Relaxed structures from a DFT study of Cl at the Σ7 (111) twist grain boundary in fcc Cu

They can include metastable forms and reference structures, such as a clean host or a free molecule. Learned potentials proposed many of the starting structures, and made any amorphous part.

A periodic cell (ClCu272), relaxed in r2SCAN with the first 42 atoms held:
273
Lattice="10.0342 5.7932 0 -10.0342 5.7932 0 0.9193 1.8469 27.0566" pbc="T T T"
Cu -2.649 2.04 0.041
Cu -4.966 2.892 0.038
Cu 1.723 2.892 0.038
Cu -0.711 3.716 0.015
Cu 5.978 3.716 0.015
Cu -7.898 6.226 0.034
Cu -1.209 6.226 0.034
Cu 5.481 6.226 0.034
Cu -5.994 7.833 0.041
Cu 0.696 7.833 0.041
Cu -1.621 8.685 0.038
Cu 2.634 9.509 0.015
Cu -0.296 1.278 0.087
Cu -3.052 4.601 0.088
Cu 3.637 4.601 0.088
Cu -5.489 5.315 0.107
Cu 1.201 5.315 0.107
Cu 7.89 5.315 0.107
Cu -3.64 7.071 0.087
Cu 3.049 7.071 0.087
Cu 0.293 10.394 0.088
Cu 1.228 2.668 24.914
Cu -2.705 5.989 24.91
Cu 3.984 5.988 24.91
Cu -4.551 7.746 24.891
Cu 2.138 7.746 24.891
Cu 8.828 7.746 24.891
Cu -2.117 8.461 24.914
Cu 4.572 8.461 24.914
Cu 0.64 11.782 24.91
Cu 3.565 3.552 24.982
Cu -0.69 4.374 24.962
Cu -5.063 5.232 24.956
Cu 1.626 5.232 24.956
Cu -6.964 6.836 24.963
Cu -0.274 6.836 24.963
Cu 6.415 6.836 24.963
Cu 0.22 9.345 24.982
Cu 6.91 9.345 24.982
Cu -4.034 10.167 24.962
Cu 2.655 10.167 24.962
Cu -1.718 11.024 24.956
Cu 2.633 1.769 2.119
Cu 0.25 2.614 2.11
Cu -2.139 3.417 2.106
Cu 4.551 3.417 2.106
Cu -4.522 4.248 2.132
Cu 2.168 4.248 2.131
Cu -6.94 5.079 2.113
Cu -0.25 5.08 2.112
Cu 6.439 5.079 2.113
Cu -9.315 5.925 2.129
Cu -2.626 5.925 2.129
Cu 4.064 5.925 2.129
Cu -5.022 6.732 2.131
Cu 1.669 6.732 2.131
Cu 8.358 6.732 2.131
Cu -0.712 7.562 2.116
Cu 5.978 7.562 2.119
Cu -3.094 8.409 2.11
Cu 3.596 8.408 2.11
Cu 1.206 9.21 2.105
Cu -1.176 10.041 2.131
Cu 1.199 1.481 4.18
Cu -1.188 2.304 4.177
Cu -3.575 3.128 4.181
Cu 3.114 3.129 4.18
Cu -5.968 3.962 4.181
Cu 0.721 3.962 4.178
Cu -1.67 4.785 4.175
Cu 5.019 4.785 4.177
Cu -4.057 5.615 4.186
Cu 2.634 5.614 4.186
Cu 9.322 5.614 4.187
Cu -6.449 6.439 4.181
Cu 0.241 6.44 4.179
Cu 6.931 6.439 4.182
Cu -2.146 7.276 4.178
Cu 4.545 7.275 4.18
Cu -4.533 8.099 4.177
Cu 2.159 8.098 4.177
Cu -0.23 8.921 4.179
Cu -2.623 9.757 4.179
Cu 1.674 10.578 4.175
Cu -0.237 1.18 6.242
Cu 1.675 2.836 6.241
Cu -0.717 3.665 6.237
Cu -3.104 4.49 6.239
Cu 3.585 4.49 6.242
Cu -5.493 5.32 6.246
Cu 1.196 5.319 6.24
Cu 7.887 5.32 6.247
Cu -7.883 6.146 6.239
Cu -1.194 6.146 6.234
Cu 5.497 6.147 6.241
Cu -3.58 6.978 6.24
Cu 3.11 6.975 6.24
Cu -5.971 7.802 6.242
Cu 0.72 7.798 6.239
Cu 7.408 7.801 6.242
Cu -1.67 8.63 6.24
Cu 5.019 8.631 6.243
Cu -4.058 9.461 6.239
Cu 2.631 9.459 6.24
Cu 0.24 10.283 6.241
Cu 0.227 2.553 8.292
Cu -2.156 3.37 8.304
Cu 4.541 3.372 8.303
Cu -4.538 4.195 8.304
Cu 2.15 4.194 8.301
Cu -6.925 5.024 8.307
Cu -0.238 5.028 8.297
Cu 6.457 5.03 8.306
Cu -2.627 5.853 8.295
Cu 4.063 5.851 8.299
Cu -5.004 6.687 8.298
Cu 1.679 6.675 8.302
Cu 8.364 6.682 8.309
Cu -7.404 7.507 8.305
Cu -0.717 7.502 8.296
Cu 5.972 7.508 8.306
Cu -3.106 8.343 8.304
Cu 3.583 8.335 8.303
Cu 1.191 9.147 8.292
Cu -1.194 9.986 8.304
Cu 0.713 11.64 8.3
Cu 1.152 1.464 10.304
Cu -1.666 4.736 10.349
Cu -6.394 6.389 10.336
Cu -2.162 7.222 10.348
Cu 1.659 10.47 10.319
Cu -1.205 2.264 10.384
Cu -3.588 3.068 10.376
Cu 3.108 3.075 10.372
Cu 0.719 3.918 10.37
Cu 5.028 4.734 10.356
Cu -4.049 5.544 10.362
Cu 2.635 5.546 10.36
Cu 0.256 6.386 10.359
Cu 6.941 6.398 10.37
Cu 4.529 7.217 10.355
Cu 2.147 8.031 10.376
Cu -4.539 8.05 10.384
Cu -0.255 8.845 10.367
Cu -2.632 9.704 10.371
Cu 4.069 9.691 10.374
Cu -0.729 11.34 10.368
Cu -3.02 4.405 12.422
Cu 3.635 4.396 12.423
Cl -7.976 6.149 12.395
Cu -1.19 6.145 12.359
Cu 5.497 6.136 12.369
Cu 3.084 6.832 12.424
Cu -3.606 6.873 12.419
Cu 0.202 10.104 12.437
Cu 1.622 2.873 12.48
Cu -0.682 3.646 12.451
Cu -5.375 5.228 12.482
Cu 1.202 5.29 12.465
Cu 7.889 5.266 12.464
Cu 9.65 6.917 12.459
Cu 0.712 7.749 12.47
Cu -5.913 7.807 12.495
Cu 7.369 7.783 12.478
Cu -1.749 8.564 12.456
Cu 4.984 8.57 12.458
Cu 2.688 9.299 12.457
Cu -4.025 9.444 12.45
Cu -1.751 3.319 14.592
Cu 0.688 4.133 14.589
Cu -3.646 5.022 14.625
Cu 3.048 5.048 14.624
Cu -5.467 6.636 14.625
Cu 1.183 6.624 14.602
Cu 7.88 6.622 14.592
Cu -3.065 7.502 14.634
Cu 3.602 7.513 14.629
Cu -0.697 8.272 14.601
Cu 5.988 8.252 14.618
Cu -5.079 9.111 14.6
Cu 1.596 9.114 14.607
Cu -2.662 9.918 14.583
Cu 4.036 9.917 14.59
Cu 0.23 1.739 14.693
Cu 2.657 2.535 14.662
Cu -1.223 5.757 14.674
Cu 5.467 5.759 14.681
Cu -0.314 10.824 14.65
Cu 2.134 11.589 14.717
Cu -0.275 3.067 16.702
Cu 2.121 3.879 16.692
Cu -2.184 4.685 16.693
Cu 4.503 4.684 16.696
Cu -6.45 5.517 16.684
Cu 0.229 5.522 16.686
Cu 6.922 5.514 16.681
Cu -4.062 6.357 16.698
Cu 2.61 6.365 16.687
Cu 9.298 6.36 16.702
Cu -8.377 7.19 16.707
Cu -1.683 7.176 16.694
Cu 4.998 7.176 16.695
Cu -5.984 7.996 16.697
Cu 0.696 7.996 16.688
Cu 7.389 7.994 16.684
Cu -3.61 8.84 16.677
Cu 3.076 8.842 16.677
Cu -1.223 9.647 16.677
Cu 5.475 9.65 16.675
Cu 1.161 10.483 16.692
Cu 5.953 4.407 18.748
Cu -5.032 5.235 18.747
Cu 6.431 6.887 18.749
Cu 2.131 7.722 18.748
Cu -2.173 8.545 18.75
Cu 4.518 8.548 18.745
Cu 0.218 9.372 18.749
Cu 2.609 10.202 18.748
Cu -1.689 11.026 18.749
Cu 1.173 2.756 18.756
Cu -3.126 3.574 18.753
Cu 3.56 3.575 18.755
Cu -0.737 4.414 18.76
Cu 1.656 5.242 18.755
Cu -2.642 6.061 18.757
Cu 4.042 6.062 18.752
Cu -6.946 6.886 18.758
Cu -0.258 6.889 18.756
Cu -4.556 7.718 18.751
Cu 8.819 7.72 18.754
Cu 0.699 11.856 18.758
Cu -1.694 3.289 20.818
Cu 0.7 4.125 20.815
Cu -3.603 4.947 20.816
Cu 3.088 4.946 20.818
Cu -1.216 5.771 20.823
Cu 5.473 5.77 20.814
Cu -5.518 6.604 20.815
Cu 1.17 6.608 20.815
Cu 7.859 6.603 20.811
Cu -3.127 7.429 20.81
Cu 3.563 7.431 20.806
Cu 10.251 7.43 20.812
Cu -7.431 8.258 20.821
Cu -0.742 8.26 20.816
Cu 5.947 8.258 20.815
Cu -5.039 9.081 20.814
Cu 1.651 9.084 20.814
Cu -2.646 9.916 20.813
Cu 4.045 9.917 20.812
Cu -0.259 10.739 20.819
Cu 2.129 11.562 20.817
Cu -0.245 3.013 22.866
Cu 2.136 3.843 22.892
Cu -2.164 4.645 22.888
Cu 4.526 4.645 22.887
Cu 0.219 5.491 22.88
Cu 6.907 5.49 22.879
Cu -4.09 6.32 22.867
Cu 2.599 6.321 22.864
Cu -8.385 7.128 22.87
Cu -1.696 7.13 22.87
Cu 4.994 7.129 22.868
Cu -6.009 7.972 22.885
Cu 0.681 7.974 22.884
Cu 7.37 7.973 22.883
Cu -3.591 8.805 22.864
Cu 3.099 8.806 22.864
Cu -1.209 9.635 22.891
Cu 5.481 9.635 22.889
Cu 1.181 10.438 22.887
Cu 3.563 11.284 22.879
Cu -0.747 12.113 22.866

A periodic cell (ClCu272), relaxed in r2SCAN with the first 42 atoms held:
273
Lattice="10.0342 5.7932 0 -10.0342 5.7932 0 0.9193 1.8469 27.0566" pbc="T T T"
Cu -2.649 2.04 0.041
Cu -4.966 2.892 0.038
Cu 1.723 2.892 0.038
Cu -0.711 3.716 0.015
Cu 5.978 3.716 0.015
Cu -7.898 6.226 0.034
Cu -1.209 6.226 0.034
Cu 5.481 6.226 0.034
Cu -5.994 7.833 0.041
Cu 0.696 7.833 0.041
Cu -1.621 8.685 0.038
Cu 2.634 9.509 0.015
Cu -0.296 1.278 0.087
Cu -3.052 4.601 0.088
Cu 3.637 4.601 0.088
Cu -5.489 5.315 0.107
Cu 1.201 5.315 0.107
Cu 7.89 5.315 0.107
Cu -3.64 7.071 0.087
Cu 3.049 7.071 0.087
Cu 0.293 10.394 0.088
Cu 1.228 2.668 24.914
Cu -2.705 5.989 24.91
Cu 3.984 5.988 24.91
Cu -4.551 7.746 24.891
Cu 2.138 7.746 24.891
Cu 8.828 7.746 24.891
Cu -2.117 8.461 24.914
Cu 4.572 8.461 24.914
Cu 0.64 11.782 24.91
Cu 3.565 3.552 24.982
Cu -0.69 4.374 24.962
Cu -5.063 5.232 24.956
Cu 1.626 5.232 24.956
Cu -6.964 6.836 24.963
Cu -0.274 6.836 24.963
Cu 6.415 6.836 24.963
Cu 0.22 9.345 24.982
Cu 6.91 9.345 24.982
Cu -4.034 10.167 24.962
Cu 2.655 10.167 24.962
Cu -1.718 11.024 24.956
Cu 2.633 1.769 2.118
Cu 0.251 2.614 2.11
Cu -2.139 3.418 2.106
Cu 4.551 3.418 2.106
Cu -4.521 4.248 2.132
Cu 2.168 4.248 2.133
Cu -6.939 5.08 2.112
Cu -0.249 5.08 2.113
Cu 6.439 5.08 2.113
Cu -9.315 5.926 2.129
Cu -2.625 5.926 2.129
Cu 4.064 5.925 2.13
Cu -5.021 6.734 2.131
Cu 1.669 6.733 2.131
Cu 8.358 6.734 2.131
Cu -0.711 7.562 2.117
Cu 5.978 7.563 2.119
Cu -3.094 8.41 2.11
Cu 3.596 8.408 2.11
Cu 1.207 9.212 2.105
Cu -1.176 10.042 2.132
Cu 1.199 1.482 4.18
Cu -1.188 2.305 4.177
Cu -3.574 3.129 4.182
Cu 3.116 3.129 4.181
Cu -5.967 3.963 4.178
Cu 0.721 3.961 4.179
Cu -1.671 4.784 4.176
Cu 5.019 4.785 4.178
Cu -4.057 5.616 4.185
Cu 2.634 5.615 4.188
Cu 9.322 5.616 4.186
Cu -6.448 6.44 4.181
Cu 0.242 6.439 4.179
Cu 6.93 6.44 4.181
Cu -2.146 7.276 4.179
Cu 4.545 7.276 4.181
Cu -4.532 8.099 4.178
Cu 2.159 8.098 4.176
Cu -0.229 8.922 4.177
Cu -2.623 9.757 4.18
Cu 1.674 10.58 4.175
Cu -0.236 1.184 6.241
Cu 1.676 2.838 6.242
Cu -0.714 3.665 6.242
Cu -3.103 4.493 6.241
Cu 3.587 4.491 6.244
Cu -5.491 5.322 6.243
Cu 1.198 5.318 6.242
Cu 7.886 5.322 6.245
Cu -7.882 6.149 6.238
Cu -1.192 6.147 6.231
Cu 5.497 6.148 6.24
Cu -3.58 6.979 6.243
Cu 3.11 6.978 6.242
Cu -5.969 7.803 6.243
Cu 0.721 7.801 6.238
Cu 7.409 7.802 6.243
Cu -1.669 8.633 6.238
Cu 5.02 8.632 6.243
Cu -4.059 9.461 6.242
Cu 2.63 9.461 6.236
Cu 0.241 10.285 6.236
Cu 0.237 2.544 8.306
Cu -2.154 3.371 8.303
Cu 4.538 3.369 8.307
Cu -4.537 4.198 8.302
Cu 2.152 4.194 8.305
Cu -6.926 5.03 8.298
Cu -0.238 5.027 8.298
Cu 6.452 5.03 8.306
Cu -2.623 5.855 8.296
Cu 4.062 5.854 8.3
Cu -5.012 6.683 8.308
Cu 1.676 6.676 8.3
Cu 8.364 6.685 8.306
Cu -7.405 7.507 8.305
Cu -0.718 7.501 8.293
Cu 5.972 7.509 8.305
Cu -3.106 8.343 8.303
Cu 3.58 8.341 8.301
Cu 1.192 9.161 8.296
Cu -1.195 9.989 8.298
Cu 0.718 11.646 8.293
Cu -0.254 8.842 10.346
Cu 1.678 10.511 10.343
Cu -0.716 11.341 10.346
Cu 1.182 1.425 10.357
Cu -1.203 2.262 10.373
Cu -3.589 3.069 10.375
Cu 3.098 3.067 10.373
Cu 0.716 3.913 10.363
Cu -1.662 4.733 10.358
Cu 5.021 4.733 10.358
Cu 2.632 5.544 10.363
Cu -4.043 5.552 10.353
Cu -6.429 6.392 10.369
Cu 0.251 6.386 10.364
Cu 6.944 6.395 10.37
Cu -2.162 7.224 10.358
Cu 4.526 7.224 10.356
Cu 2.142 8.03 10.359
Cu -4.538 8.052 10.378
Cu -2.625 9.708 10.368
Cu 4.07 9.706 10.357
Cu -7.878 6.108 12.331
Cu 1.617 2.791 12.438
Cu -3.04 4.405 12.417
Cu 3.628 4.393 12.424
Cu -5.446 5.267 12.432
Cu 1.209 5.278 12.45
Cu -1.191 6.145 12.376
Cu 5.498 6.145 12.371
Cu -3.622 6.879 12.422
Cu 3.075 6.855 12.421
Cu 9.742 6.872 12.392
Cu 4.974 8.586 12.448
Cu -4.027 9.44 12.435
Cu 2.675 9.367 12.394
Cu 0.252 10.165 12.356
Cu -0.677 3.629 12.452
Cu 7.904 5.279 12.46
Cu -5.978 7.781 12.461
Cu 0.71 7.771 12.459
Cu 7.394 7.781 12.469
Cu -1.732 8.582 12.455
Cu 0.183 1.803 14.612
Cu 2.675 2.607 14.598
Cu -1.765 3.338 14.591
Cu 0.693 4.158 14.58
Cu -3.629 5.027 14.626
Cu 3.062 5.071 14.622
Cu 1.178 6.612 14.587
Cu 7.868 6.632 14.59
Cu -5.395 6.673 14.574
Cu -3.042 7.505 14.63
Cu 3.613 7.508 14.63
Cu 5.993 8.247 14.602
Cu -0.698 8.256 14.603
Cu 1.607 9.032 14.567
Cu -5.064 9.125 14.588
Cu -2.68 9.917 14.572
Cu 4.104 9.888 14.556
Cu -0.397 10.778 14.584
Cl 2.026 11.565 14.648
Cu -1.22 5.76 14.691
Cu 5.47 5.766 14.684
Cu -0.275 3.063 16.682
Cu 2.124 3.879 16.675
Cu -2.183 4.686 16.703
Cu 4.506 4.69 16.697
Cu -6.415 5.519 16.714
Cu 0.231 5.524 16.693
Cu 6.918 5.512 16.683
Cu -4.068 6.362 16.689
Cu 2.612 6.362 16.69
Cu 9.284 6.361 16.683
Cu -8.394 7.232 16.735
Cu -1.687 7.175 16.703
Cu 5.005 7.174 16.697
Cu -5.985 8.01 16.679
Cu 0.698 7.992 16.683
Cu 7.382 7.998 16.682
Cu -3.609 8.843 16.676
Cu 3.086 8.835 16.678
Cu -1.226 9.648 16.667
Cu 5.474 9.652 16.668
Cu 1.133 10.446 16.747
Cu 5.951 4.406 18.747
Cu -6.946 6.891 18.75
Cu -4.559 7.72 18.749
Cu 8.817 7.723 18.748
Cu -2.177 8.546 18.748
Cu 4.52 8.544 18.749
Cu 2.61 10.201 18.749
Cu -1.691 11.026 18.746
Cu 1.17 2.769 18.76
Cu -3.128 3.573 18.752
Cu 3.561 3.58 18.753
Cu -0.738 4.412 18.756
Cu -5.024 5.231 18.756
Cu 1.656 5.241 18.752
Cu -2.648 6.062 18.758
Cu 4.041 6.064 18.754
Cu -0.26 6.888 18.758
Cu 6.433 6.886 18.75
Cu 2.129 7.721 18.751
Cu 0.205 9.362 18.764
Cu 0.693 11.861 18.752
Cu -1.694 3.29 20.818
Cu 0.7 4.127 20.816
Cu -3.601 4.945 20.819
Cu 3.088 4.947 20.82
Cu -1.216 5.77 20.82
Cu 5.474 5.77 20.813
Cu -5.519 6.604 20.811
Cu 1.17 6.606 20.817
Cu 7.862 6.605 20.811
Cu -3.127 7.429 20.811
Cu 3.563 7.43 20.808
Cu 10.252 7.432 20.81
Cu -7.43 8.258 20.818
Cu -0.743 8.258 20.82
Cu 5.949 8.256 20.818
Cu -5.038 9.082 20.814
Cu 1.651 9.084 20.816
Cu -2.646 9.916 20.813
Cu 4.043 9.915 20.812
Cu -0.257 10.742 20.818
Cu 2.129 11.565 20.815
Cu -0.246 3.013 22.866
Cu 2.137 3.843 22.891
Cu -2.165 4.646 22.889
Cu 4.526 4.645 22.886
Cu 0.218 5.491 22.881
Cu 6.908 5.491 22.877
Cu -4.091 6.321 22.865
Cu 2.599 6.321 22.866
Cu -8.385 7.129 22.869
Cu -1.695 7.129 22.871
Cu 4.994 7.128 22.868
Cu -6.008 7.972 22.883
Cu 0.681 7.974 22.884
Cu 7.371 7.973 22.883
Cu -3.591 8.805 22.865
Cu 3.099 8.805 22.864
Cu -1.209 9.636 22.891
Cu 5.481 9.635 22.89
Cu 1.182 10.439 22.887
Cu 3.563 11.284 22.879
Cu -0.746 12.114 22.865

A periodic cell (ClCu272), relaxed in r2SCAN with the first 42 atoms held:
273
Lattice="10.0342 5.7932 0 -10.0342 5.7932 0 0.9193 1.8469 27.0566" pbc="T T T"
Cu -2.649 2.04 0.041
Cu -4.966 2.892 0.038
Cu 1.723 2.892 0.038
Cu -0.711 3.716 0.015
Cu 5.978 3.716 0.015
Cu -7.898 6.226 0.034
Cu -1.209 6.226 0.034
Cu 5.481 6.226 0.034
Cu -5.994 7.833 0.041
Cu 0.696 7.833 0.041
Cu -1.621 8.685 0.038
Cu 2.634 9.509 0.015
Cu -0.296 1.278 0.087
Cu -3.052 4.601 0.088
Cu 3.637 4.601 0.088
Cu -5.489 5.315 0.107
Cu 1.201 5.315 0.107
Cu 7.89 5.315 0.107
Cu -3.64 7.071 0.087
Cu 3.049 7.071 0.087
Cu 0.293 10.394 0.088
Cu 1.228 2.668 24.914
Cu -2.705 5.989 24.91
Cu 3.984 5.988 24.91
Cu -4.551 7.746 24.891
Cu 2.138 7.746 24.891
Cu 8.828 7.746 24.891
Cu -2.117 8.461 24.914
Cu 4.572 8.461 24.914
Cu 0.64 11.782 24.91
Cu 3.565 3.552 24.982
Cu -0.69 4.374 24.962
Cu -5.063 5.232 24.956
Cu 1.626 5.232 24.956
Cu -6.964 6.836 24.963
Cu -0.274 6.836 24.963
Cu 6.415 6.836 24.963
Cu 0.22 9.345 24.982
Cu 6.91 9.345 24.982
Cu -4.034 10.167 24.962
Cu 2.655 10.167 24.962
Cu -1.718 11.024 24.956
Cu 2.649 1.797 2.118
Cu 0.266 2.642 2.107
Cu -2.123 3.446 2.106
Cu 4.567 3.445 2.106
Cu -4.507 4.276 2.132
Cu 2.184 4.276 2.132
Cu -6.925 5.108 2.114
Cu -0.235 5.108 2.113
Cu 6.454 5.107 2.114
Cu -9.3 5.953 2.127
Cu -2.611 5.952 2.128
Cu 4.079 5.952 2.128
Cu -5.006 6.761 2.132
Cu 1.683 6.761 2.132
Cu 8.372 6.76 2.13
Cu -0.696 7.59 2.118
Cu 5.992 7.589 2.117
Cu -3.078 8.435 2.109
Cu 3.61 8.436 2.109
Cu 1.221 9.239 2.106
Cu -1.162 10.069 2.133
Cu 1.23 1.538 4.177
Cu -1.157 2.36 4.173
Cu -3.545 3.184 4.179
Cu 3.147 3.183 4.18
Cu -5.94 4.017 4.18
Cu 0.751 4.017 4.177
Cu -1.641 4.841 4.176
Cu 5.048 4.84 4.178
Cu -4.027 5.669 4.187
Cu 2.663 5.67 4.185
Cu 9.353 5.67 4.185
Cu -6.419 6.494 4.182
Cu 0.27 6.494 4.182
Cu 6.96 6.495 4.18
Cu -2.115 7.329 4.179
Cu 4.574 7.33 4.179
Cu -4.501 8.153 4.178
Cu 2.187 8.153 4.176
Cu -0.201 8.976 4.181
Cu -2.595 9.81 4.179
Cu 1.703 10.634 4.177
Cu -0.191 1.265 6.235
Cu -2.577 2.091 6.237
Cu 1.72 2.917 6.239
Cu -0.67 3.747 6.236
Cu -3.059 4.573 6.24
Cu 3.631 4.573 6.242
Cu -5.449 5.401 6.244
Cu 1.242 5.402 6.243
Cu 7.931 5.401 6.241
Cu -7.839 6.229 6.237
Cu -1.149 6.228 6.24
Cu 5.541 6.229 6.238
Cu -3.537 7.056 6.242
Cu 3.154 7.058 6.24
Cu -5.923 7.882 6.242
Cu 0.764 7.881 6.243
Cu -1.629 8.712 6.24
Cu 5.063 8.713 6.24
Cu -4.016 9.54 6.242
Cu 2.673 9.539 6.241
Cu 0.283 10.365 6.241
Cu 0.297 2.653 8.296
Cu -2.086 3.483 8.302
Cu 4.597 3.474 8.308
Cu -4.478 4.303 8.303
Cu 2.208 4.289 8.292
Cu -6.868 5.136 8.301
Cu -0.176 5.135 8.3
Cu 6.515 5.135 8.301
Cu -2.567 5.96 8.3
Cu 4.127 5.958 8.299
Cu -4.955 6.786 8.308
Cu 1.733 6.791 8.305
Cu 8.429 6.791 8.298
Cu -7.343 7.61 8.303
Cu -0.661 7.615 8.302
Cu 6.049 7.619 8.288
Cu -3.053 8.446 8.304
Cu 3.64 8.448 8.304
Cu 1.243 9.278 8.297
Cu -1.14 10.094 8.304
Cu 0.776 11.756 8.294
Cu 1.26 1.563 10.347
Cu 2.688 5.637 10.303
Cu 4.662 7.363 10.311
Cu 2.194 8.224 10.341
Cu -0.643 11.473 10.35
Cu -1.123 2.396 10.364
Cu -3.498 3.207 10.373
Cu 3.174 3.194 10.384
Cu 0.78 4.039 10.37
Cu -1.59 4.874 10.358
Cu 5.108 4.856 10.366
Cu -3.984 5.678 10.359
Cu -6.364 6.524 10.374
Cu 0.317 6.527 10.37
Cu 7.033 6.519 10.364
Cu -2.088 7.355 10.353
Cu -4.478 8.178 10.376
Cu -0.175 8.997 10.383
Cu -2.557 9.828 10.37
Cu 4.134 9.844 10.371
Cu 1.75 10.677 10.358
Cu -0.197 1.249 12.37
Cu 1.702 2.959 12.45
Cu -2.928 4.606 12.423
Cu -1.096 6.317 12.404
Cu 5.717 6.291 12.422
Cu -7.809 6.351 12.404
Cu -3.536 7.037 12.381
Cl 3.213 6.958 12.411
Cu 5.152 8.844 12.443
Cu 0.375 10.383 12.418
Cu -0.638 3.766 12.462
Cu 3.742 4.477 12.465
Cu -5.393 5.414 12.467
Cu 1.232 5.362 12.484
Cu 8.018 5.375 12.463
Cu -5.892 7.877 12.481
Cu 0.725 7.943 12.5
Cu 7.502 7.919 12.472
Cu -1.654 8.74 12.451
Cu -3.97 9.568 12.461
Cu 2.695 9.694 12.474
Cu 2.572 2.319 14.598
Cu -1.782 3.206 14.595
Cu 0.638 4.026 14.59
Cu -3.735 4.878 14.63
Cu -1.329 5.617 14.643
Cu -5.566 6.544 14.612
Cu 7.79 6.54 14.593
Cu -0.779 8.136 14.608
Cu 5.91 8.114 14.609
Cu -5.124 9.004 14.589
Cu 1.543 9.023 14.612
Cu -2.694 9.824 14.577
Cu 3.992 9.818 14.579
Cu -0.387 10.697 14.635
Cu 2.046 11.415 14.641
Cu 0.195 1.581 14.663
Cu 2.95 4.827 14.709
Cu 5.386 5.605 14.674
Cu 1.044 6.519 14.66
Cu -3.149 7.378 14.668
Cu 3.501 7.354 14.71
Cu -0.329 2.944 16.683
Cu 2.052 3.733 16.708
Cu -2.246 4.581 16.692
Cu 4.448 4.581 16.713
Cu -6.517 5.421 16.674
Cu 0.154 5.402 16.698
Cu 6.867 5.418 16.682
Cu 2.535 6.244 16.708
Cu -4.137 6.253 16.69
Cu 9.236 6.258 16.69
Cu -8.43 7.065 16.693
Cu -1.738 7.067 16.696
Cu 4.944 7.064 16.696
Cu -6.046 7.904 16.685
Cu 0.64 7.91 16.696
Cu 7.331 7.901 16.686
Cu -3.664 8.747 16.677
Cu 3.018 8.749 16.677
Cu 5.411 9.545 16.674
Cu -1.277 9.551 16.675
Cu 1.099 10.392 16.7
Cu -5.079 5.157 18.744
Cu 6.385 6.81 18.749
Cu -4.6 7.642 18.745
Cu -2.213 8.468 18.745
Cu 4.472 8.467 18.745
Cu 2.565 10.125 18.745
Cu 1.122 2.667 18.759
Cu -3.175 3.497 18.751
Cu 3.516 3.497 18.761
Cu -0.787 4.325 18.757
Cu 5.911 4.331 18.751
Cu 1.609 5.153 18.76
Cu -2.691 5.983 18.753
Cu 3.996 5.984 18.762
Cu -6.99 6.811 18.751
Cu -0.299 6.81 18.755
Cu 2.087 7.644 18.754
Cu 8.773 7.64 18.752
Cu 0.172 9.295 18.755
Cu -1.732 10.949 18.75
Cu 0.651 11.781 18.757
Cu -1.728 3.235 20.818
Cu 0.667 4.069 20.816
Cu -3.634 4.893 20.815
Cu 3.056 4.893 20.824
Cu -1.247 5.718 20.817
Cu 5.443 5.718 20.817
Cu -5.548 6.552 20.809
Cu 1.141 6.553 20.817
Cu 7.827 6.553 20.812
Cu -3.157 7.377 20.807
Cu 3.532 7.378 20.811
Cu 10.219 7.376 20.816
Cu -7.462 8.205 20.82
Cu -0.771 8.205 20.817
Cu 5.917 8.205 20.817
Cu -5.068 9.03 20.814
Cu 1.62 9.032 20.816
Cu -2.675 9.863 20.811
Cu 4.014 9.864 20.809
Cu -0.288 10.687 20.82
Cu 2.098 11.511 20.813
Cu -0.262 2.985 22.866
Cu 2.12 3.815 22.892
Cu -2.18 4.618 22.887
Cu 4.511 4.617 22.888
Cu 0.202 5.463 22.88
Cu 6.891 5.463 22.879
Cu -4.106 6.293 22.865
Cu 2.584 6.294 22.868
Cu -8.401 7.101 22.87
Cu -1.711 7.102 22.87
Cu 4.978 7.102 22.87
Cu -6.024 7.946 22.884
Cu 0.665 7.946 22.885
Cu 7.354 7.945 22.886
Cu -3.605 8.779 22.862
Cu 3.083 8.78 22.863
Cu -1.224 9.608 22.889
Cu 5.464 9.608 22.889
Cu 1.166 10.412 22.889
Cu 3.547 11.257 22.877
Cu -0.764 12.085 22.867
